Relaxed structures: amorphous Zr78Nb13Ta9 oxide

A learned potential made each cell by melting and quenching, and DFT then relaxed it at 0 K.

A cell of the glass, with its volume free (Nb5O70Ta3Zr25), relaxed in r2SCAN+rVV10:
103
Lattice="10.8989 0 0 0 10.8989 0 0 0 10.8989" pbc="T T T"
Zr 1.032 4.706 0.071
O 1.811 9.744 0.125
O 3.105 5.919 0.177
Ta 10.871 10.179 0.298
O 8.461 2.89 0.484
O 9.227 0.332 0.566
Zr 4.821 1.876 0.631
O 7.109 9.132 0.551
O 0.238 2.599 0.704
O 5.637 6.343 0.682
O 4.404 9.21 0.796
O 0.808 6.843 0.895
Zr 2.636 7.907 0.898
O 8.364 7.061 1
O 10.292 4.912 1.529
O 2.349 3.956 1.622
O 6.269 0.91 1.763
Zr 4.188 4.992 1.766
Nb 10.013 6.816 1.808
O 10.252 8.918 1.796
Zr 5.892 7.996 1.876
O 0.6 0.222 1.964
Zr 7.889 10.646 1.976
Nb 9.369 3.178 2.121
Zr 1.592 2.137 2.214
O 5.339 3.328 2.215
O 3.475 1.291 2.291
O 3.902 7.273 2.471
O 1.789 8.741 2.663
O 8.42 1.536 2.86
O 8.118 4.079 3.054
O 10.854 2.624 3.315
O 6.313 6.343 3.252
O 6.941 9.173 3.267
Zr 6.683 2.5 3.406
Ta 0.318 9.83 3.449
O 9.886 6.76 3.626
O 3.977 4.973 3.826
O 9.36 10.124 3.844
O 2.319 2.724 4.275
Zr 2.875 7.943 4.283
O 1.166 0.398 4.407
Zr 3.658 0.961 4.38
O 1.696 6.296 4.353
O 5.557 1.294 4.538
O 3.368 9.901 4.658
Nb 5.607 5.583 4.751
O 6.34 3.829 5.029
O 0.865 8.727 5.027
O 4.6 7.238 5.187
Zr 7.988 9.29 5.223
O 9.264 2.018 5.295
Zr 2.434 4.578 5.277
Zr 0.401 2.207 5.403
O 0.243 4.327 5.352
Zr 10.716 6.522 5.489
O 9.153 7.948 5.934
O 3.002 1.017 6.338
O 4.222 4.547 6.279
O 6.561 6.327 6.406
Zr 1.948 10.15 6.433
O 6.328 9.353 6.454
O 8.567 10.718 6.608
O 3.054 8.388 6.726
O 1.497 5.972 6.807
O 0.286 0.42 6.852
O 1.739 3.153 6.884
Nb 8.532 1.944 6.969
O 6.55 1.469 7.051
Zr 5.639 3.366 7.119
O 7.811 3.695 7.147
O 9.728 5.599 7.052
Zr 5.088 7.841 7.153
O 10.169 2.626 7.75
O 0.616 8.818 7.756
Zr 0.401 4.453 7.932
Zr 7.855 5.675 7.878
Zr 9.998 10.116 8.118
O 3.974 6.424 8.213
Zr 6.578 10.695 8.221
O 4.361 2.486 8.324
Zr 2.015 7.364 8.284
Zr 2.564 1.862 8.397
O 2.648 10.63 8.456
O 4.976 9.422 8.569
O 6.209 4.579 8.673
O 8.014 9.31 8.663
O 8.46 1.015 8.803
O 6.493 7.177 9.022
O 1.03 5.952 9.296
O 1.711 3.409 9.434
O 8.905 6.49 9.39
O 0.083 0.42 9.581
O 10.197 4.17 9.723
Zr 4.928 5.652 9.809
O 3.079 8.222 9.779
O 5.511 0.439 9.993
Zr 9.774 2.211 10.016
Nb 3.779 10.162 9.993
Ta 8.036 7.978 10.075
O 9.904 8.894 10.091
O 3.165 1.114 10.527
O 4.654 3.835 10.831

A cell of the glass, with its volume free (Nb3O67Ta3Zr26), relaxed in r2SCAN+rVV10:
99
Lattice="10.6777 0 0 0 10.6777 0 0 0 10.6777" pbc="T T T"
O 7.002 9.509 0.02
Zr 9.1 9.487 0.039
Zr 9.607 3.203 0.074
O 10.069 7.735 0.492
O 0.462 4.703 0.575
O 2.765 0.083 0.929
O 5.244 1.209 0.898
Ta 3.329 1.822 0.914
O 5.694 4.98 1.061
O 8.614 4.8 1.209
O 7.259 7.131 1.222
O 7.625 0.934 1.447
O 4.352 8.429 1.375
O 10.52 10.272 1.393
O 1.953 2.803 1.717
O 9.698 2.251 1.798
O 1.448 6.816 1.851
O 8.469 9.335 2.133
Zr 6.391 8.595 2.177
Zr 1.486 4.634 2.367
Zr 10.663 8.295 2.38
O 4.439 2.892 2.47
O 3.389 5.325 2.581
Ta 9.322 0.594 2.701
Zr 6.141 1.583 2.726
Nb 5.244 4.758 2.809
O 6.884 3.499 3.034
Zr 3.226 7.443 3.132
O 1.879 9.052 3.097
Zr 8.685 4.964 3.2
O 5.276 6.838 3.213
O 5.62 10.319 3.247
O 10.61 4.451 3.549
O 9.467 6.997 3.525
O 7.888 0.796 3.952
O 0.05 1.362 3.992
O 10.201 9.639 3.985
O 2.896 1.2 4.298
O 7.003 5.502 4.277
O 7.045 8.531 4.258
Zr 1.49 10.515 4.442
O 2.002 6.499 4.502
O 5.727 1.776 4.801
O 8.704 3.485 4.774
O 4.842 4.329 4.81
O 4.116 8.336 4.848
Zr 9.018 8.34 5.121
O 1.879 3.781 5.156
Zr 6.368 10.399 5.18
Zr 10.588 3.024 5.297
Zr 5.962 7.012 5.292
Zr 3.662 2.667 5.381
Zr 6.747 3.548 5.365
O 8.348 10.088 6.096
Zr 1.543 5.724 6.219
O 7.879 7.073 6.229
O 1.745 9.563 6.173
O 4.636 0.072 6.372
O 10.419 7.589 6.409
O 10.39 4.824 6.522
O 5.985 8.785 6.678
O 10.658 1.636 6.804
O 4.703 6.607 6.767
Zr 3.781 8.794 6.791
O 7.266 4.763 6.943
O 5.397 2.888 7.005
O 2.823 1.995 7.099
O 8.015 2.311 7.371
O 2.363 7.34 7.417
O 2.92 4.792 7.482
Zr 8.955 6.039 7.604
Zr 8.97 0.443 7.766
Zr 0.786 8.581 7.937
Zr 4.452 1.122 8.097
O 6.923 0.209 8.31
Zr 1.381 1.38 8.395
Nb 6.919 3.433 8.4
O 2.858 10.252 8.414
Nb 4.041 5.892 8.489
O 0.163 10.43 8.535
O 8.783 9.084 8.642
O 10.663 6.654 8.703
Zr 6.603 8.795 8.66
O 4.569 7.953 8.912
O 7.453 6.974 9.015
O 8.556 4.652 9.148
O 5.614 4.983 9.093
O 5.628 2.22 9.316
O 0.254 2.564 9.446
O 5.042 10.387 9.587
O 3.061 2.029 9.743
O 8.797 0.742 9.904
O 1.673 8.427 9.891
O 2.935 6.007 10.003
Ta 6.755 0.891 10.301
O 7.56 2.832 10.251
Zr 0.988 6.499 10.441
Zr 3.488 9.218 10.37
Zr 7.228 5.668 10.611

A cell of the glass, with its volume free (Nb5O70Ta3Zr25), relaxed in r2SCAN+rVV10:
103
Lattice="10.7775 0 0 0 10.7775 0 0 0 10.7775" pbc="T T T"
Zr 9.534 6.28 0.444
O 0.673 7.269 0.432
O 0.475 4.845 0.539
Zr 9.993 0.505 0.583
O 7.786 7.404 0.655
O 3.347 9.268 0.719
O 1.075 0.03 0.756
O 2.681 2.738 0.826
Zr 5.816 6.335 0.987
O 4.819 4.476 1.081
Zr 2.918 0.607 1.194
Nb 2.021 6.209 1.387
O 4.97 1.707 1.552
O 3.898 6.753 1.581
O 6.722 10.73 1.59
Zr 0.704 3.112 1.747
Nb 7.755 9.098 1.684
O 5.859 8.338 2.209
O 9.988 1.649 2.313
O 9.419 9.826 2.273
O 2.11 4.663 2.43
Zr 3.88 3.447 2.54
O 9.578 6.523 2.456
Zr 3.809 8.553 2.582
O 6.535 5.989 2.879
O 3.779 10.54 2.917
O 1.961 1.875 3.034
O 10.229 4.074 3.046
O 2.039 7.492 2.982
Zr 5.622 0.754 3.342
O 7.778 8.804 3.733
O 0.854 10.06 3.921
O 4.651 2.286 3.963
Zr 9.146 2.523 4.033
O 4.169 4.936 4.047
O 7.323 1.574 4.083
Ta 9.744 5.732 4.142
O 8.257 4.417 4.306
Zr 6.415 7.281 4.281
Zr 9.674 9.464 4.438
Nb 1.246 0.945 4.62
O 0.835 5.438 4.62
O 10.516 7.615 4.639
O 4.421 8.229 4.618
O 9.815 0.667 5.011
Zr 1.756 7.312 5.063
O 0.331 2.695 5.191
O 5.735 10.62 5.243
O 8.212 6.682 5.327
O 2.936 0.715 5.408
O 5.874 3.554 5.732
Ta 4.358 4.758 5.874
O 8.482 2.667 6.069
O 2.753 5.894 6.127
O 5.808 6.157 6.057
O 2.181 8.987 6.075
Zr 6.53 1.59 6.245
Zr 4.103 9.77 6.187
O 2.991 3.309 6.256
Zr 7.639 4.587 6.29
Zr 1.129 4.392 6.378
O 9.854 5.123 6.412
O 9.702 9.233 6.547
O 0.947 0.578 6.715
Zr 9.865 1.52 7.143
O 0.701 7.257 7.145
O 4.706 1.274 7.16
Zr 9.341 7.087 7.338
O 7.876 0.553 7.4
Ta 2.815 1.637 7.415
O 4.794 8.545 7.635
Zr 0.838 9.467 7.718
O 0.716 2.726 7.764
O 6.817 3.25 7.85
O 7.557 8.143 7.946
O 4.511 5.138 8.039
O 7.749 5.703 7.977
O 2.92 10.55 8.024
Zr 5.932 6.751 8.302
O 1.482 4.919 8.358
O 9.132 3.033 8.6
Zr 8.353 9.815 8.705
O 10.157 0.213 8.797
O 3.091 2.657 8.931
O 10.114 8.412 8.888
O 2.209 8.5 9.044
O 10.078 5.943 9.169
Zr 1.237 6.771 9.169
Zr 10.749 3.856 9.408
Zr 4.087 9.32 9.546
Nb 7.438 3.538 9.568
O 6.266 10.296 9.565
Zr 4.074 4.181 9.827
O 6.197 5.239 9.949
O 5.609 2.728 9.97
O 5.24 7.625 10.054
O 4.114 0.504 10.289
O 2.765 5.801 10.389
O 7.799 1.798 10.531
Nb 6.002 0.999 10.745
O 10.774 2.341 10.738
O 8.667 4.517 10.771
O 8.583 9.834 10.767

A cell of the glass, with its volume free (Nb4O65Ta2Zr25), relaxed in r2SCAN+rVV10:
96
Lattice="10.685 0 0 0 10.685 0 0 0 10.685" pbc="T T T"
O 7.544 1.912 0.189
Zr 3.507 4.475 0.318
Zr 6.065 6.917 0.405
O 7.708 9.672 0.447
Zr 9.174 5.73 0.639
O 3.85 0.376 0.89
Zr 9.153 0.825 0.916
O 2.107 3.068 0.983
O 0.194 4.647 1.044
O 10.21 9.826 0.95
O 4.617 2.93 1.161
Zr 6.607 3.429 1.179
O 5.298 5.312 1.407
O 10.338 7.261 1.435
O 10.497 2.233 1.499
O 1.85 8.554 1.514
O 7.719 7.09 1.662
O 8.133 4.452 1.868
O 4.897 7.874 1.908
O 2.728 5.629 1.997
Zr 8.739 8.751 2.143
Zr 3.557 9.436 2.154
O 8.445 0.24 2.708
Zr 4.262 1.677 2.699
Zr 1.138 3.726 2.692
O 6.422 2.258 3.014
Nb 1.053 7.266 3.045
Zr 4.368 6.252 3.097
O 5.25 10.47 3.079
O 2.679 0.393 3.259
O 3.091 3.275 3.473
O 0.512 5.523 3.465
O 10.301 8.536 3.486
O 2.909 7.907 3.562
O 5.443 4.628 3.965
O 7.806 8.838 4.042
Zr 6.957 0.017 4.061
O 0.54 2.402 4.235
Zr 7.071 3.421 4.633
O 3.221 5.693 4.847
O 5.067 7.496 4.824
O 4.362 1.701 4.982
O 9.015 3.836 5.001
O 0.975 7.496 5.05
Zr 2.318 1.008 5.21
Ta 3.92 4.005 5.246
O 7.132 1.569 5.432
Zr 9.584 8.034 5.393
Zr 2.929 7.881 5.685
O 2.552 9.822 5.76
Nb 10.481 3.05 5.932
O 2.304 3.102 5.861
O 7.775 7.029 5.892
O 6.133 9.957 5.981
O 5.666 3.597 6.175
O 9.543 9.754 6.226
Ta 6.131 8.022 6.275
O 0.717 1.313 6.606
Zr 5.483 1.165 6.823
O 10.007 6.723 7.014
O 9.255 2.313 7.187
O 0.577 4.241 7.202
O 3.772 4.586 7.202
O 4.426 8.315 7.206
O 3.464 1.355 7.418
O 2.248 7.021 7.427
O 5.959 6.237 7.497
Zr 9.972 0.269 7.759
O 7.668 4.484 7.756
Zr 2.447 3.129 7.944
Zr 8.198 6.439 7.98
O 7.331 8.396 7.99
O 6.227 2.442 8.157
Nb 5.59 4.447 8.209
O 8.004 0.481 8.438
Zr 0.777 6.027 8.366
O 5.216 0.127 8.728
Zr 8.104 2.717 8.924
O 0.03 9.584 8.913
Zr 3.597 7.678 8.981
O 4.046 3.293 9.291
O 1.716 1.79 9.417
Zr 6.846 9.776 9.356
O 1.667 4.399 9.49
Zr 3.414 0.585 9.592
O 10.051 6.885 9.565
O 2.653 9.448 9.611
O 9.911 1.622 9.73
O 4.488 5.897 9.688
O 9.536 4.129 9.75
O 6.501 4.112 9.936
O 7.632 6.389 9.939
O 1.925 6.945 9.912
O 5.303 8.415 9.966
Nb 0.414 3.055 10.481
Zr 0.623 8.487 10.478

A cell of the glass, with its volume free (Nb4O70Ta4Zr25), relaxed in r2SCAN+rVV10:
103
Lattice="10.7983 0 0 0 10.7983 0 0 0 10.7983" pbc="T T T"
Zr 2.742 6.931 0.047
O 7.506 1.966 0.131
Zr 5.929 8.424 0.111
O 9.57 10.788 0.396
O 2.932 4.648 0.62
O 6.608 4.302 0.667
O 7.682 7.907 0.727
O 4.739 6.595 0.837
Nb 0.271 9.745 0.796
O 6.283 10.523 0.786
O 9.661 3.798 0.932
Zr 0.975 4.114 1.102
Zr 4.797 3.809 1.302
Zr 8.226 0.728 1.607
O 4.969 1.766 1.624
O 10.417 8.11 1.609
O 8.805 5.975 1.725
O 4.875 8.861 1.896
O 2.563 7.398 2.058
O 0.809 10.628 2.303
O 1.49 2.697 2.373
O 9.458 1.843 2.645
Ta 5.277 10.611 2.603
O 0.342 5.299 2.712
O 8.277 9.758 2.739
Nb 4.402 6.772 2.784
Zr 8.476 7.659 2.826
Zr 9.014 4.335 3.02
O 4.77 4.894 3.025
O 6.338 7.052 3.268
O 3.618 0.002 3.375
O 6.807 0.896 3.366
O 7.229 3.559 3.417
Zr 0.475 1.504 3.546
Zr 1.13 6.944 3.496
O 2.763 5.83 3.935
O 10.287 7.852 4.199
O 8.644 5.847 4.313
O 5.804 9.672 4.301
O 4.208 7.793 4.403
O 10.266 3.336 4.466
O 10.014 0.08 4.734
Zr 6.298 2.462 4.75
O 4.287 2.865 4.757
O 8.022 8.308 4.808
Zr 7.995 10.426 4.765
O 1.862 8.727 4.982
Zr 3.654 9.677 5.097
O 1.777 0.728 5.155
Zr 3.636 4.707 5.309
Zr 6.186 7.662 5.252
O 1.865 3.46 5.574
O 7.866 1.472 5.73
O 0.442 5.877 5.782
Zr 9.399 6.933 5.901
Zr 0.513 9.925 5.908
O 5.015 0.813 5.954
O 5.392 5.832 6.13
Nb 0 3.864 6.19
Zr 3.146 1.824 6.315
O 6.613 3.584 6.401
O 2.849 6.172 6.554
O 4.894 8.528 6.709
O 9.729 8.892 6.681
O 7.249 9.864 6.68
O 9.003 4.481 6.849
O 7.564 6.89 6.897
O 10.466 2.18 7.028
O 3.284 10.411 7.071
O 3.79 3.593 7.307
Ta 6.931 5.134 7.468
Zr 8.197 2.23 7.613
Zr 5.488 10.39 7.623
Nb 1.204 6.312 7.704
O 0.775 10.591 7.809
O 1.012 4.412 7.94
O 10.251 6.761 7.932
Zr 4.218 6.93 7.861
O 2.021 8.064 8.048
O 2.096 1.89 8.166
Zr 8.634 9.422 8.349
O 9.195 0.504 8.449
O 6.515 1.187 8.421
O 5.711 5.876 8.707
O 7.177 3.647 8.769
Ta 0.251 1.555 8.915
O 2.832 5.791 9.048
Zr 2.395 9.899 8.979
Zr 2.813 3.662 9.106
O 6.702 9.19 9.119
O 9.496 2.771 9.29
O 4.309 10.786 9.433
O 4.109 8.098 9.609
O 8.477 5.584 9.678
O 9.8 8.632 9.807
O 4.457 2.951 10.118
O 1.085 0.281 10.166
O 1.118 2.923 10.164
Zr 5.619 1.308 10.301
Ta 8.188 3.863 10.48
O 0.738 6.082 10.735
Zr 9.62 6.865 10.742
O 1.793 8.793 10.7

A cell of the glass, with its volume free (Nb4O65Ta2Zr25), relaxed in r2SCAN+rVV10:
96
Lattice="10.6319 0 0 0 10.6319 0 0 0 10.6319" pbc="T T T"
O 7.567 0.39 0.038
O 9.903 1.433 0.137
O 3.281 6.947 0.398
O 8.895 8.416 0.498
O 6.086 8.592 0.61
O 0.579 6.767 0.73
Nb 2.593 10.558 0.743
Zr 7.491 6.92 0.901
Zr 5.726 1.492 0.965
O 4.366 3.141 0.956
Zr 4.239 5.194 1.049
O 7.583 2.656 1.131
O 1.802 4.369 1.195
O 1.929 1.621 1.337
O 8.651 5.404 1.481
Zr 0.147 8.659 1.496
O 4.493 10.457 1.525
Zr 8.957 1.032 1.864
O 10.297 3.224 1.866
Zr 0.006 5.35 2.113
O 2.116 9.388 2.102
O 6.081 5.429 2.22
O 7.032 0.139 2.39
Nb 5.806 9.103 2.498
O 9.949 10.151 2.553
Zr 7.509 3.95 2.713
O 7.116 7.83 2.767
Zr 2.414 3.15 2.874
O 4.358 7.931 2.92
O 5.947 2.396 3.032
O 3.631 4.995 3.022
O 0.013 7.298 3.094
O 8.551 2.156 3.69
O 9.166 4.677 3.835
O 1.036 1.998 3.872
O 1.079 4.52 3.854
Zr 5.136 6.001 4.047
O 5.246 10.23 4.13
Nb 6.621 0.959 4.273
Ta 10.183 3.053 4.598
O 6.566 4.619 4.675
Zr 3.486 8.899 4.715
O 3.343 2.699 4.783
O 2.372 10.476 4.789
O 7.945 10.518 5
O 8.601 7.425 5.065
O 5.259 7.682 5.128
Zr 10.521 7.796 5.08
O 2.128 7.39 5.154
O 4.024 5.201 5.62
Zr 8.337 5.582 5.707
O 10.363 1.325 5.82
Zr 1.876 1.429 5.83
O 6.264 1.962 5.783
Zr 1.973 5.362 5.756
O 10.574 5.971 5.926
Zr 4.912 3.388 6.093
O 0.997 3.452 6.114
O 9.126 3.615 6.138
O 0.019 9.244 6.487
O 4.253 9.443 6.59
O 6.681 6.221 6.748
Zr 9.029 10.613 6.707
Zr 5.96 8.195 6.947
O 7.748 9.018 7.295
O 3.882 2.046 7.366
O 2.054 0.22 7.576
Zr 10.396 4.33 7.745
O 1.715 5.165 7.747
O 8.75 5.554 7.759
O 5.404 4.164 7.926
O 7.854 0.994 7.976
Zr 4.056 0.066 8.213
O 4.889 7.011 8.226
Zr 0.938 9.405 8.486
Nb 6.792 5.546 8.609
O 1.256 7.523 8.662
O 9.666 9.962 8.75
O 10.022 2.681 8.79
O 5.705 9.525 8.776
Zr 4.09 3.019 9.312
O 7.45 7.293 9.354
Zr 7.857 9.387 9.425
Zr 8.107 2.146 9.55
O 2.003 2.614 9.485
O 7.638 4.187 9.48
O 3.144 9.343 9.544
O 5.977 2.208 9.686
O 3.488 4.847 9.759
Zr 1.753 6.001 9.805
O 0.14 4.69 9.892
Zr 4.663 7.94 9.915
O 3.909 1.011 10.08
O 5.802 5.977 10.466
Ta 0.57 2.891 10.604
O 0.938 9.914 10.563
